Relaxed point defects in Ta3B2 (P4/mbm)

Each is one defect in a periodic cell, named by the atoms that it adds and removes. Nearby atoms may have rearranged, and its site needn't be the most stable one. Unless it was free, the lattice is the bulk crystal's, which may come from another functional.

One interstitial O atom (B24OTa36), relaxed in r2SCAN with the lattice free:
61
Lattice="-6.1856 -6.1856 0 -6.1856 6.1856 0 0 0 -9.9577" pbc="T T T"
Ta -3.092 3.092 -9.956
Ta -6.185 -0.001 -9.945
Ta 0 -0.001 -9.945
Ta -7.269 -4.175 -8.303
O -3.092 -3.093 -8.303
Ta -5.096 -2.007 -8.303
Ta -8.197 -1.085 -8.303
Ta -2.006 -1.089 -8.303
Ta -10.365 1.088 -8.303
Ta -4.174 1.084 -8.303
Ta -7.274 2.005 -8.303
Ta -5.101 4.174 -8.303
Ta -6.185 -0.001 -6.661
Ta 0 -0.001 -6.661
Ta -3.092 3.092 -6.65
B -5.534 -3.771 -6.616
B -6.861 -2.412 -6.648
B -9.959 -0.676 -6.648
B -3.77 -0.652 -6.616
B -8.601 0.651 -6.616
B -2.411 0.675 -6.648
B -5.509 2.411 -6.648
B -6.836 3.77 -6.616
Ta -3.092 -3.093 -6.368
Ta -7.282 -4.182 -4.988
Ta -5.124 -1.982 -4.962
Ta -8.19 -1.098 -4.988
Ta -1.981 -1.062 -4.962
Ta -10.39 1.061 -4.962
Ta -4.181 1.097 -4.988
Ta -7.247 1.981 -4.962
Ta -5.088 4.181 -4.988
B -5.525 -3.763 -3.324
Ta -3.092 -3.093 -3.324
B -6.878 -2.423 -3.324
B -9.948 -0.694 -3.324
B -3.762 -0.661 -3.324
Ta -6.185 -0.001 -3.324
Ta 0 -0.001 -3.324
B -8.609 0.66 -3.324
B -2.422 0.693 -3.324
B -5.492 2.422 -3.324
Ta -3.092 3.092 -3.324
B -6.846 3.762 -3.324
Ta -7.282 -4.182 -1.661
Ta -5.124 -1.982 -1.687
Ta -8.19 -1.098 -1.661
Ta -1.981 -1.062 -1.687
Ta -10.39 1.061 -1.687
Ta -4.181 1.096 -1.661
Ta -7.247 1.981 -1.687
Ta -5.088 4.181 -1.661
Ta -3.092 -3.093 -0.281
B -5.534 -3.771 -0.033
B -6.861 -2.412 -0.001
B -9.959 -0.676 -0.001
B -3.77 -0.652 -0.033
B -8.601 0.651 -0.033
B -2.411 0.675 -0.001
B -5.509 2.411 -0.001
B -6.836 3.77 -0.033

One interstitial N atom (B32NTa48), relaxed in r2SCAN with the lattice free:
81
Lattice="-6.1849 -6.1849 -6.6195 -6.1849 6.1849 -6.6195 6.1849 6.1849 -6.6195" pbc="T T T"
B -6.846 3.765 -16.572
B -3.771 5.517 -16.55
Ta -6.174 6.19 -16.567
Ta -3.092 9.275 -16.287
Ta -7.246 1.978 -14.938
Ta -5.089 4.181 -14.906
Ta -2.002 5.087 -14.892
Ta -4.205 7.244 -14.861
Ta -9.277 3.09 -13.511
B -8.599 0.648 -13.292
B -6.835 3.768 -13.292
Ta -12.359 0.005 -13.231
Ta -6.192 0.009 -13.231
B -2.42 0.688 -13.231
B -5.52 2.412 -13.248
Ta -3.092 3.09 -13.241
B -0.665 3.769 -13.248
B -3.765 5.493 -13.231
B -2.418 6.844 -13.226
Ta -3.092 9.275 -13.224
B -0.661 9.95 -13.226
Ta -8.197 -1.078 -11.589
Ta -1.992 -1.086 -11.589
Ta -10.344 1.111 -11.589
Ta -4.19 1.103 -11.589
Ta -7.298 2.024 -11.589
Ta -1.075 2.01 -11.589
N -9.277 3.09 -11.589
Ta -5.109 4.171 -11.589
Ta 1.113 4.157 -11.589
Ta -1.995 5.077 -11.589
Ta -4.192 7.266 -11.589
Ta -1.084 8.175 -11.589
Ta 1.105 10.373 -11.589
B -3.767 -0.663 -9.952
B -2.418 6.844 -9.952
Ta -3.092 9.275 -9.955
B -6.875 -2.422 -9.948
Ta -6.192 0.009 -9.947
B -8.599 0.648 -9.886
B -2.42 0.688 -9.948
B -5.52 2.412 -9.931
B 0.65 2.413 -9.886
Ta -3.092 3.09 -9.938
B -6.835 3.768 -9.886
B -0.665 3.769 -9.931
B -3.765 5.493 -9.948
B 2.415 5.533 -9.886
Ta 0.007 6.172 -9.947
B 0.69 8.603 -9.948
Ta -7.281 -4.185 -8.287
Ta -5.124 -1.982 -8.318
Ta -1.98 -1.063 -8.318
Ta -4.183 1.094 -8.287
Ta -1.096 1.999 -8.272
Ta -5.089 4.181 -8.272
Ta -2.002 5.087 -8.287
Ta -4.205 7.244 -8.318
Ta 2.002 7.279 -8.272
Ta -7.246 1.978 -8.241
Ta 1.061 4.203 -8.241
Ta 4.205 5.122 -8.241
B -5.535 -3.772 -6.673
B -3.77 -0.652 -6.673
Ta -6.177 -0.013 -6.612
Ta -0.011 -0.009 -6.612
B -2.414 0.663 -6.628
B -5.495 2.418 -6.612
B 0.661 2.416 -6.607
Ta -3.092 3.09 -6.622
B -0.69 3.763 -6.612
B -3.771 5.517 -6.628
B 2.418 5.522 -6.607
Ta -2.026 -1.115 -4.97
Ta -4.173 1.073 -4.97
Ta -1.105 1.992 -4.97
Ta 1.084 4.19 -4.97
Ta -0.011 -0.009 -3.328
B -2.414 0.663 -3.311
B 0.661 2.416 -3.333
Ta -3.092 3.09 -3.318

One interstitial C atom (B32CTa48), relaxed in r2SCAN with the lattice free:
81
Lattice="-6.1864 -6.1864 -6.6238 -6.1864 6.1864 -6.6238 6.1864 6.1864 -6.6238" pbc="T T T"
B -6.846 3.768 -16.584
B -3.77 5.521 -16.558
Ta -6.177 6.192 -16.575
Ta -3.093 9.277 -16.274
Ta -7.243 1.978 -14.953
Ta -5.087 4.183 -14.917
Ta -2.002 5.085 -14.9
Ta -4.207 7.241 -14.865
Ta -9.279 3.091 -13.544
B -8.599 0.649 -13.308
B -5.523 2.415 -13.259
B -6.838 3.771 -13.308
B -0.663 3.768 -13.259
Ta -12.363 0.006 -13.243
Ta -6.194 0.008 -13.243
B -2.423 0.69 -13.238
Ta -3.093 3.091 -13.248
B -3.764 5.492 -13.238
B -2.416 6.844 -13.233
Ta -3.093 9.277 -13.229
B -0.66 9.954 -13.233
Ta -8.197 -1.075 -11.597
Ta -1.993 -1.086 -11.597
Ta -10.341 1.121 -11.597
Ta -4.195 1.105 -11.597
Ta -7.31 2.03 -11.597
Ta -1.073 2.009 -11.597
C -9.279 3.091 -11.597
Ta -5.113 4.173 -11.597
Ta 1.124 4.152 -11.597
Ta -1.992 5.077 -11.597
Ta -4.193 7.268 -11.597
Ta -1.083 8.178 -11.597
Ta 1.108 10.379 -11.597
B -6.878 -2.425 -9.956
B -3.77 -0.662 -9.96
Ta -6.194 0.008 -9.951
B -2.423 0.69 -9.956
B -3.764 5.492 -9.956
Ta 0.008 6.175 -9.951
B -2.416 6.844 -9.96
B 0.692 8.607 -9.956
Ta -3.093 9.277 -9.965
B -8.599 0.649 -9.886
B -5.523 2.415 -9.935
B 0.651 2.411 -9.886
Ta -3.093 3.091 -9.946
B -6.838 3.771 -9.886
B -0.663 3.768 -9.935
B 2.413 5.533 -9.886
Ta -7.285 -4.187 -8.294
Ta -5.13 -1.982 -8.329
Ta -1.98 -1.059 -8.329
Ta -4.185 1.097 -8.294
Ta -1.099 2 -8.277
Ta -5.087 4.183 -8.277
Ta -2.002 5.085 -8.293
Ta -4.207 7.241 -8.329
Ta 2.002 7.283 -8.277
Ta -7.243 1.978 -8.241
Ta 1.057 4.205 -8.241
Ta 4.207 5.128 -8.241
B -5.535 -3.776 -6.684
B -3.773 -0.653 -6.684
Ta -6.178 -0.012 -6.619
Ta -0.01 -0.01 -6.619
B -2.417 0.661 -6.635
B -5.494 2.42 -6.615
B 0.66 2.414 -6.61
Ta -3.093 3.091 -6.624
B -0.692 3.762 -6.615
B -3.77 5.521 -6.635
B 2.417 5.525 -6.61
Ta -2.032 -1.126 -4.973
Ta -4.175 1.071 -4.973
Ta -1.107 1.99 -4.973
Ta 1.084 4.191 -4.973
Ta -0.01 -0.01 -3.328
B -2.417 0.661 -3.311
B 0.66 2.414 -3.337
Ta -3.093 3.091 -3.322

One interstitial F atom (B32FTa48), relaxed in r2SCAN with the lattice free:
81
Lattice="-6.1982 -6.1951 -6.6097 -6.2067 6.2036 -6.6097 6.1982 6.1951 -6.6097" pbc="T T T"
B -6.861 3.78 -16.539
B -3.772 5.499 -16.525
Ta -6.191 6.201 -16.537
Ta -3.054 9.313 -16.328
Ta -7.265 2.001 -14.906
Ta -5.099 4.196 -14.88
Ta -2.006 5.108 -14.881
Ta -4.198 7.288 -14.869
Ta -9.252 3.118 -13.427
B -8.609 0.683 -13.227
B -2.42 0.689 -13.213
B -5.517 2.429 -13.229
Ta -3.1 3.105 -13.226
B -6.866 3.774 -13.231
B -0.707 3.79 -13.241
B -3.775 5.525 -13.223
Ta -6.197 6.201 -13.221
B -2.428 6.871 -13.219
Ta -3.096 9.303 -13.218
B -0.662 9.975 -13.215
Ta -8.189 -1.106 -11.572
Ta -1.991 -1.09 -11.572
Ta -10.372 0.931 -11.572
Ta -4.187 1.104 -11.572
Ta -7.244 1.993 -11.572
Ta -1.084 2.018 -11.572
Ta -5.098 4.197 -11.572
Ta 0.963 4.303 -11.572
Ta -2.015 5.112 -11.572
Ta -4.195 7.298 -11.572
Ta -1.091 8.21 -11.572
Ta 1.098 10.367 -11.572
B -6.868 -2.426 -9.924
B -3.762 -0.664 -9.928
Ta -6.193 0.005 -9.924
B -8.609 0.683 -9.918
B -2.42 0.689 -9.931
B -5.517 2.429 -9.915
Ta -3.1 3.105 -9.918
B -6.866 3.774 -9.914
B -0.707 3.79 -9.903
B -3.775 5.525 -9.921
B 2.444 5.522 -9.917
Ta -6.197 6.201 -9.923
Ta -0.003 6.212 -9.911
B -2.428 6.871 -9.925
B 0.69 8.624 -9.929
Ta -3.096 9.303 -9.927
B 0.597 2.436 -9.848
Ta -7.296 -4.185 -8.278
Ta -5.106 -1.985 -8.277
Ta -1.971 -1.071 -8.301
Ta -4.181 1.097 -8.275
Ta -1.098 2.01 -8.257
Ta -5.099 4.196 -8.265
Ta 1.092 4.21 -8.257
Ta -2.006 5.108 -8.264
Ta -4.198 7.288 -8.276
Ta 2.017 7.292 -8.259
Ta -7.265 2.001 -8.239
Ta 4.227 5.124 -8.233
B -5.601 -3.759 -6.687
B -3.755 -0.673 -6.618
Ta -6.201 0.017 -6.624
B -2.42 0.67 -6.618
B -5.508 2.429 -6.606
B 0.677 2.426 -6.604
Ta -3.094 3.096 -6.615
B -0.67 3.769 -6.611
B -3.772 5.499 -6.619
B 2.437 5.531 -6.607
Ta -6.191 6.201 -6.607
Ta 0.005 6.2 -6.611
F -3.75 -3.291 -4.963
Ta -1.964 -1.07 -4.963
Ta -4.183 1.098 -4.963
Ta -1.09 2.005 -4.963
Ta 1.105 4.193 -4.963
B -2.42 0.67 -3.307
B 0.677 2.426 -3.322
Ta -3.094 3.096 -3.31
